Relaxed surfaces of Mn3TeO2 (Ibam)

Miller indices refer to the conventional cell with roughly a = 6.1 Å, b = 9.4 Å, c = 7.0 Å. A slab's termination, or an adsorbate's site, needn't be the most stable one. Unless it was free, the lattice is the bulk crystal's, which may come from another functional.

A (011) slab (24 Mn, 16 O and 8 Te atoms), relaxed in r2SCAN with the first 24 atoms held:
48
Lattice="6.5442 0 0 -1.0697 11.0085 0 0 0 23.9752" pbc="T T F"
O 1.768 2.286 9.966
O 4.505 7.79 9.966
Mn 0.565 0.777 10.271
Mn 3.302 6.281 10.271
Mn 3.678 1.425 10.553
Te 5.075 4.163 10.595
Mn -0.129 6.929 10.553
Te 1.268 9.667 10.595
Mn 1.342 3.971 10.818
Mn 4.079 9.476 10.818
O 5.504 0.333 11.204
O 1.698 5.837 11.204
O 3.787 1.555 12.771
O -0.02 7.059 12.771
Mn 4.143 3.421 13.157
Mn 0.336 8.925 13.157
Mn 5.613 0.463 13.422
Te 0.409 3.229 13.38
Mn 1.806 5.967 13.422
Te 3.146 8.733 13.38
Mn 2.183 1.112 13.704
Mn 4.92 6.616 13.704
O 3.717 5.107 14.009
O -0.09 10.611 14.009
Te 3.258 5.374 7.363
Te -0.549 10.878 7.363
O 0.297 3.434 7.543
O 3.034 8.938 7.543
Mn 0.507 5.297 7.788
Mn 3.245 10.801 7.788
Mn 1.926 2.332 7.942
Mn 4.664 7.836 7.942
Mn 4.974 3.205 7.957
Mn 1.167 8.709 7.957
O 3.827 1.601 8.328
O 0.02 7.105 8.328
O 5.464 0.287 15.648
O 1.657 5.791 15.648
Mn 0.51 4.187 16.018
Mn 3.558 5.06 16.033
Mn 3.248 9.691 16.018
Mn -0.249 10.565 16.033
Mn 4.977 2.095 16.187
Mn 1.17 7.599 16.187
O 5.188 3.958 16.432
O 1.381 9.463 16.432
Te 2.226 2.018 16.612
Te 4.964 7.523 16.612
